Relaxed structures from a DFT study of an adatom of Bi on free-standing monolayer 2H-MoSe2

They can include metastable forms and reference structures, such as a clean host or a free molecule. Learned potentials proposed many of the starting structures, and made any amorphous part.

A slab (BiMo36Se72, charge -1, net moment 2 μB), relaxed in rev-vdW-DF2:
109
Lattice="19.8217 0 0 -9.9108 17.1661 0 0 0 19" pbc="T T F"
Se -0.011 1.902 6.497
Se 3.302 1.907 6.49
Se 6.607 1.904 6.492
Se 9.911 1.904 6.493
Se 13.217 1.906 6.489
Se 16.53 1.902 6.498
Se -1.652 4.759 6.507
Se 1.649 4.768 6.491
Se 4.954 4.768 6.491
Se 8.26 4.767 6.491
Se 11.565 4.768 6.493
Se 14.869 4.769 6.491
Se -3.3 7.625 6.502
Se -0.004 7.625 6.502
Se 3.3 7.631 6.493
Se 6.606 7.63 6.49
Se 9.912 7.63 6.491
Se 13.218 7.631 6.494
Se -4.953 10.491 6.499
Se -1.652 10.491 6.5
Se 1.649 10.491 6.498
Se 4.952 10.492 6.491
Se 8.26 10.492 6.49
Se 11.566 10.491 6.492
Se -6.609 13.356 6.498
Se -3.303 13.35 6.499
Se -0.001 13.35 6.498
Se 3.305 13.356 6.497
Se 6.607 13.354 6.487
Se 9.911 13.353 6.488
Se -8.267 16.218 6.503
Se -4.961 16.211 6.499
Se -1.652 16.21 6.497
Se 1.657 16.212 6.498
Se 4.965 16.218 6.503
Se 8.26 16.227 6.495
Mo 8.259 14.308 8.148
Mo 3.301 0.006 8.17
Mo 6.606 -0.001 8.167
Mo 9.911 -0.002 8.167
Mo 13.217 0.006 8.169
Mo 16.532 0.007 8.186
Mo 19.81 0.008 8.186
Mo 18.172 2.847 8.189
Mo 1.649 2.861 8.151
Mo 4.957 2.86 8.162
Mo 8.259 2.86 8.164
Mo 11.562 2.859 8.163
Mo 14.868 2.861 8.151
Mo 0.005 5.717 8.172
Mo 3.303 5.724 8.163
Mo 6.608 5.722 8.162
Mo 9.911 5.722 8.162
Mo 13.216 5.724 8.164
Mo 16.514 5.717 8.173
Mo -4.954 8.583 8.17
Mo -1.652 8.586 8.174
Mo 1.65 8.583 8.169
Mo 4.955 8.584 8.163
Mo 8.259 8.583 8.161
Mo 11.563 8.584 8.164
Mo -6.607 11.445 8.168
Mo -3.303 11.445 8.172
Mo -0.001 11.445 8.172
Mo 3.303 11.445 8.166
Mo 6.606 11.444 8.16
Mo 9.913 11.443 8.161
Mo -4.953 14.304 8.171
Mo -1.652 14.304 8.171
Mo 1.649 14.304 8.17
Mo 4.962 14.304 8.167
Mo 11.556 14.305 8.169
Se 3.299 1.914 9.839
Se 6.605 1.908 9.837
Se 9.912 1.908 9.837
Se 13.22 1.913 9.839
Se 1.656 4.761 9.841
Se 4.955 4.768 9.833
Se 8.259 4.77 9.836
Se 11.563 4.767 9.833
Se 14.863 4.76 9.841
Se -3.305 7.626 9.844
Se 0.001 7.626 9.843
Se 3.304 7.628 9.838
Se 6.609 7.629 9.835
Se 9.909 7.629 9.835
Se 13.214 7.628 9.839
Se -4.957 10.491 9.841
Se -1.652 10.493 9.847
Se 1.653 10.49 9.84
Se 4.957 10.492 9.836
Se 8.259 10.492 9.831
Se 11.56 10.492 9.837
Se -6.611 13.353 9.84
Se -3.303 13.352 9.846
Se -0.001 13.352 9.845
Se 3.308 13.353 9.839
Se 6.615 13.352 9.837
Se 9.902 13.353 9.837
Se -8.259 16.212 9.847
Se -4.959 16.215 9.84
Se -1.652 16.214 9.84
Se 1.655 16.215 9.839
Se 4.956 16.212 9.846
Se -0.017 1.896 9.886
Se 16.537 1.896 9.885
Se -1.651 4.768 9.85
Se 8.259 16.234 9.883
Bi 18.167 0.956 12.513

A slab (BiMo81Se162, charge -1, net moment 2 μB), relaxed in r2SCAN+rVV10:
244
Lattice="29.733 0 0 -14.8665 25.7495 0 0 0 19" pbc="T T F"
Se 0 1.908 6.349
Se 3.305 1.907 6.344
Se 6.608 1.907 6.343
Se 9.911 1.907 6.344
Se 13.215 1.907 6.344
Se 16.518 1.907 6.344
Se 19.821 1.907 6.344
Se 23.124 1.907 6.343
Se 1.651 4.771 6.345
Se 4.956 4.769 6.344
Se 8.26 4.768 6.344
Se 11.563 4.768 6.343
Se 14.866 4.768 6.343
Se 18.17 4.768 6.342
Se 21.474 4.769 6.345
Se 24.778 4.772 6.345
Se -3.303 7.628 6.349
Se -0.001 7.628 6.349
Se 3.303 7.63 6.344
Se 6.607 7.63 6.342
Se 9.911 7.63 6.343
Se 13.215 7.629 6.343
Se 16.518 7.63 6.343
Se 19.822 7.63 6.342
Se 23.126 7.63 6.345
Se -4.955 10.49 6.346
Se -1.652 10.49 6.346
Se 1.651 10.49 6.345
Se 4.955 10.491 6.344
Se 8.259 10.491 6.343
Se 11.563 10.491 6.343
Se 14.867 10.491 6.343
Se 18.17 10.491 6.343
Se 21.474 10.491 6.344
Se -6.607 13.352 6.345
Se -3.303 13.351 6.345
Se 0 13.351 6.345
Se 3.303 13.352 6.345
Se 6.607 13.352 6.344
Se 9.911 13.352 6.343
Se 13.215 13.352 6.343
Se 16.519 13.352 6.343
Se 19.822 13.352 6.344
Se -8.259 16.213 6.345
Se -4.955 16.213 6.345
Se -1.652 16.213 6.345
Se 1.652 16.213 6.345
Se 4.955 16.213 6.345
Se 8.259 16.213 6.344
Se 11.563 16.212 6.344
Se 14.867 16.212 6.344
Se 18.171 16.213 6.344
Se -9.911 19.074 6.344
Se -6.607 19.074 6.345
Se -3.304 19.074 6.345
Se 0 19.074 6.345
Se 3.304 19.074 6.345
Se 6.607 19.074 6.344
Se 9.91 19.073 6.343
Se 13.215 19.073 6.342
Se 16.52 19.073 6.343
Se -11.563 21.935 6.345
Se -8.26 21.935 6.346
Se -4.956 21.935 6.345
Se -1.652 21.935 6.345
Se 1.652 21.935 6.345
Se 4.956 21.935 6.345
Se 8.259 21.936 6.344
Se 11.562 21.934 6.341
Se 14.868 21.933 6.342
Se -13.217 24.797 6.348
Se -9.913 24.796 6.346
Se -6.607 24.796 6.344
Se -3.304 24.795 6.345
Se 0 24.795 6.345
Se 3.304 24.795 6.345
Se 6.609 24.796 6.345
Se 9.914 24.798 6.348
Se 13.215 24.798 6.348
Se 26.431 1.909 6.35
Se -1.652 4.767 6.352
Mo 0 0.001 8.006
Mo 3.303 0.001 8.003
Mo 6.607 0 8
Mo 9.911 0 8
Mo 13.215 0 8
Mo 16.518 0 8
Mo 19.822 0 8
Mo 23.126 0.001 8.002
Mo 26.431 0 8.006
Mo -1.65 2.86 8.009
Mo 1.656 2.865 7.998
Mo 4.957 2.861 7.999
Mo 8.26 2.861 8
Mo 11.563 2.861 7.999
Mo 14.866 2.861 7.999
Mo 18.169 2.861 7.999
Mo 21.473 2.861 8
Mo 24.772 2.865 7.998
Mo -3.305 5.721 8.006
Mo 0.002 5.721 8.005
Mo 3.305 5.723 8
Mo 6.608 5.723 7.999
Mo 9.911 5.722 7.999
Mo 13.215 5.722 7.999
Mo 16.518 5.722 7.999
Mo 19.821 5.723 7.999
Mo 23.125 5.724 8.001
Mo -4.956 8.583 8.002
Mo -1.652 8.583 8.004
Mo 1.652 8.583 8.002
Mo 4.956 8.584 7.999
Mo 8.259 8.583 7.999
Mo 11.563 8.583 7.998
Mo 14.866 8.583 7.998
Mo 18.17 8.583 7.999
Mo 21.473 8.584 7.999
Mo -6.607 11.444 8
Mo -3.304 11.444 8.002
Mo 0 11.444 8.002
Mo 3.304 11.444 8
Mo 6.607 11.444 7.999
Mo 9.911 11.444 7.999
Mo 13.215 11.444 7.998
Mo 16.518 11.444 7.999
Mo 19.822 11.444 7.999
Mo -8.259 14.305 8
Mo -4.955 14.305 8.001
Mo -1.652 14.305 8.001
Mo 1.652 14.305 8.001
Mo 4.955 14.305 8
Mo 8.259 14.305 7.999
Mo 11.563 14.305 7.999
Mo 14.867 14.305 7.999
Mo 18.17 14.305 7.999
Mo -9.911 17.166 8
Mo -6.607 17.166 8.001
Mo -3.304 17.166 8.001
Mo 0 17.166 8.001
Mo 3.304 17.166 8.001
Mo 6.607 17.166 8
Mo 9.911 17.166 8
Mo 13.215 17.165 7.998
Mo 16.518 17.166 8
Mo -11.563 20.027 8.001
Mo -8.26 20.027 8.001
Mo -4.956 20.027 8.001
Mo -1.652 20.027 8.001
Mo 1.652 20.027 8.001
Mo 4.956 20.027 8.001
Mo 8.259 20.027 8
Mo 11.562 20.026 7.997
Mo 14.867 20.026 7.998
Mo -13.216 22.888 8.001
Mo -9.911 22.889 8.002
Mo -6.608 22.889 8.001
Mo -3.304 22.888 8.001
Mo 0 22.888 8.001
Mo 3.304 22.888 8.002
Mo 6.607 22.889 8
Mo 9.913 22.888 8
Mo 13.214 22.883 7.995
Se 0.007 1.91 9.66
Se 3.307 1.91 9.657
Se 6.608 1.908 9.656
Se 9.911 1.908 9.656
Se 13.215 1.908 9.655
Se 16.518 1.908 9.656
Se 19.821 1.908 9.656
Se 23.123 1.909 9.657
Se 26.424 1.91 9.66
Se -1.651 4.77 9.664
Se 1.656 4.77 9.659
Se 4.958 4.769 9.655
Se 8.26 4.769 9.655
Se 11.563 4.769 9.655
Se 14.866 4.769 9.655
Se 18.17 4.769 9.654
Se 21.472 4.769 9.656
Se 24.774 4.769 9.659
Se -3.305 7.63 9.66
Se 0.001 7.63 9.66
Se 3.305 7.63 9.656
Se 6.608 7.63 9.654
Se 9.911 7.63 9.654
Se 13.215 7.63 9.654
Se 16.518 7.63 9.654
Se 19.821 7.63 9.654
Se 23.124 7.63 9.657
Se -4.956 10.491 9.657
Se -1.652 10.491 9.658
Se 1.653 10.491 9.657
Se 4.956 10.491 9.656
Se 8.26 10.491 9.655
Se 11.563 10.49 9.654
Se 14.866 10.49 9.654
Se 18.17 10.491 9.655
Se 21.473 10.491 9.656
Se -6.608 13.352 9.656
Se -3.304 13.352 9.657
Se 0 13.352 9.657
Se 3.304 13.352 9.656
Se 6.608 13.351 9.655
Se 9.911 13.351 9.655
Se 13.215 13.351 9.654
Se 16.518 13.351 9.655
Se 19.822 13.351 9.655
Se -8.259 16.212 9.656
Se -4.956 16.213 9.657
Se -1.652 16.213 9.657
Se 1.652 16.213 9.657
Se 4.956 16.212 9.656
Se 8.259 16.212 9.656
Se 11.563 16.212 9.655
Se 14.867 16.212 9.655
Se 18.17 16.212 9.656
Se -9.911 19.073 9.656
Se -6.607 19.074 9.657
Se -3.304 19.074 9.657
Se 0 19.074 9.657
Se 3.304 19.074 9.657
Se 6.607 19.073 9.656
Se 9.911 19.073 9.655
Se 13.214 19.072 9.653
Se 16.518 19.073 9.656
Se -11.564 21.934 9.657
Se -8.259 21.935 9.657
Se -4.955 21.935 9.657
Se -1.652 21.935 9.657
Se 1.652 21.935 9.657
Se 4.956 21.935 9.657
Se 8.26 21.934 9.655
Se 11.563 21.931 9.655
Se 14.866 21.932 9.655
Se -13.214 24.795 9.661
Se -9.91 24.797 9.657
Se -6.607 24.796 9.656
Se -3.304 24.796 9.656
Se 0 24.796 9.656
Se 3.303 24.796 9.657
Se 6.607 24.796 9.656
Se 9.911 24.795 9.659
Se 13.215 24.79 9.657
Bi 28.079 0.956 12.659
